Relaxed surfaces of ScCoSn (Pnma)

Miller indices refer to the conventional cell with roughly a = 6.9 Å, b = 4.4 Å, c = 7.4 Å. A slab's termination, or an adsorbate's site, needn't be the most stable one. Unless it was free, the lattice is the bulk crystal's, which may come from another functional.

A (101) slab with H added as an adsorbate (Co16HSc16Sn16), relaxed in RPBE with the first 24 atoms held:
49
Lattice="8.9489 0 0 0.0248 10.0734 0 0 0 23.2561" pbc="T T F"
Sn 3.364 1.971 6.088
Sn 7.838 1.971 6.088
Sc 3.368 9.004 6.537
Sc 7.843 9.004 6.537
Sc 1.13 4.11 6.639
Sc 5.604 4.11 6.639
Sn 3.369 6.061 7.026
Sn 7.844 6.061 7.026
Co 1.132 7.249 7.088
Co 5.606 7.249 7.088
Co 1.125 1.652 7.407
Co 5.6 1.652 7.407
Co 3.359 3.607 8.156
Co 7.834 3.607 8.156
Sn 1.135 9.351 8.509
Sn 5.609 9.351 8.509
Co 3.372 8.073 8.875
Co 7.846 8.073 8.875
Sc 3.351 1.12 9.223
Sc 7.825 1.12 9.223
Sc 1.14 6.267 9.307
Sc 5.615 6.267 9.307
Sn 1.119 3.183 9.514
Sn 5.594 3.183 9.514
Sn 3.379 6.918 11.238
Sn 7.853 6.87 11.234
Sc 3.36 3.827 11.401
Sc 7.834 3.793 11.461
Sc 1.103 8.968 11.543
Sc 5.665 8.967 11.543
Co 1.154 1.996 11.889
Co 5.573 1.997 11.888
Sn 3.363 0.703 12.151
Sn 7.837 0.75 12.36
Co 1.143 6.469 12.586
Co 5.611 6.468 12.587
Co 3.375 8.43 13.34
Co 7.85 8.4 13.331
Co 7.842 2.892 13.689
Sn 1.162 4.014 13.671
Sn 5.572 4.013 13.672
Co 3.366 2.717 13.757
Sc 7.845 5.926 14.112
Sc 3.371 5.969 14.099
Sc 1.318 1.058 14.284
Sc 5.415 1.06 14.285
Sn 1.132 8.093 14.658
Sn 5.616 8.094 14.658
H 3.367 1.696 15.013

A (101) slab with NH2 added as an adsorbate (Co16H2NSc16Sn16), relaxed in RPBE with the first 24 atoms held:
51
Lattice="8.9489 0 0 0.0248 10.0734 0 0 0 23.2561" pbc="T T F"
Sn 3.364 1.971 6.088
Sn 7.838 1.971 6.088
Sc 3.368 9.004 6.537
Sc 7.843 9.004 6.537
Sc 1.13 4.11 6.639
Sc 5.604 4.11 6.639
Sn 3.369 6.061 7.026
Sn 7.844 6.061 7.026
Co 1.132 7.249 7.088
Co 5.606 7.249 7.088
Co 1.125 1.652 7.407
Co 5.6 1.652 7.407
Co 3.359 3.607 8.156
Co 7.834 3.607 8.156
Sn 1.135 9.351 8.509
Sn 5.609 9.351 8.509
Co 3.372 8.073 8.875
Co 7.846 8.073 8.875
Sc 3.351 1.12 9.223
Sc 7.825 1.12 9.223
Sc 1.14 6.267 9.307
Sc 5.615 6.267 9.307
Sn 1.119 3.183 9.514
Sn 5.594 3.183 9.514
Sn 3.378 6.911 11.23
Sn 7.853 6.869 11.234
Sc 3.36 3.812 11.423
Sc 7.834 3.789 11.466
Sc 1.098 8.971 11.547
Sc 5.669 8.97 11.547
Co 1.153 2.004 11.885
Co 5.573 2.005 11.883
Sn 3.362 0.701 12.14
Sn 7.836 0.76 12.385
Co 1.148 6.475 12.584
Co 5.605 6.474 12.584
Co 3.375 8.428 13.321
Co 7.849 8.398 13.332
Co 3.366 2.716 13.739
Co 7.842 2.904 13.702
Sn 1.161 4.021 13.667
Sn 5.572 4.019 13.668
Sc 7.844 5.926 14.109
Sc 3.371 5.982 14.1
Sc 1.327 1.082 14.333
Sc 5.403 1.081 14.333
Sn 1.131 8.092 14.66
Sn 5.617 8.091 14.66
N 3.365 1.398 15.427
H 3.365 0.37 15.573
H 3.364 1.842 16.349

A (101) slab with NH2 added as an adsorbate (Co16H2NSc16Sn16), relaxed in RPBE with the first 24 atoms held:
51
Lattice="8.9489 0 0 0.0248 10.0734 0 0 0 23.2561" pbc="T T F"
Sn 3.364 1.971 6.088
Sn 7.838 1.971 6.088
Sc 3.368 9.004 6.537
Sc 7.843 9.004 6.537
Sc 1.13 4.11 6.639
Sc 5.604 4.11 6.639
Sn 3.369 6.061 7.026
Sn 7.844 6.061 7.026
Co 1.132 7.249 7.088
Co 5.606 7.249 7.088
Co 1.125 1.652 7.407
Co 5.6 1.652 7.407
Co 3.359 3.607 8.156
Co 7.834 3.607 8.156
Sn 1.135 9.351 8.509
Sn 5.609 9.351 8.509
Co 3.372 8.073 8.875
Co 7.846 8.073 8.875
Sc 3.351 1.12 9.223
Sc 7.825 1.12 9.223
Sc 1.14 6.267 9.307
Sc 5.615 6.267 9.307
Sn 1.119 3.183 9.514
Sn 5.594 3.183 9.514
Sn 7.856 6.854 11.229
Sn 3.38 6.97 11.24
Sc 3.359 3.887 11.4
Sc 7.836 3.767 11.489
Sc 1.075 8.98 11.56
Sc 5.701 8.978 11.559
Co 1.137 2.004 11.9
Co 5.603 2.004 11.898
Sn 3.369 0.704 12.078
Sn 7.842 0.766 12.464
Co 1.152 6.46 12.569
Co 5.604 6.46 12.567
Co 7.851 8.382 13.331
Co 3.375 8.473 13.362
Co 3.37 2.84 13.527
Co 7.843 2.933 13.74
Sn 1.145 4.016 13.703
Sn 5.594 4.019 13.7
Sc 7.846 5.926 14.125
Sc 3.373 5.998 14.101
Sc 1.595 0.989 14.393
Sc 5.153 0.998 14.39
Sn 1.122 8.051 14.671
Sn 5.627 8.051 14.669
N 3.373 1.192 15.778
H 3.376 0.363 16.389
H 3.372 2.009 16.397
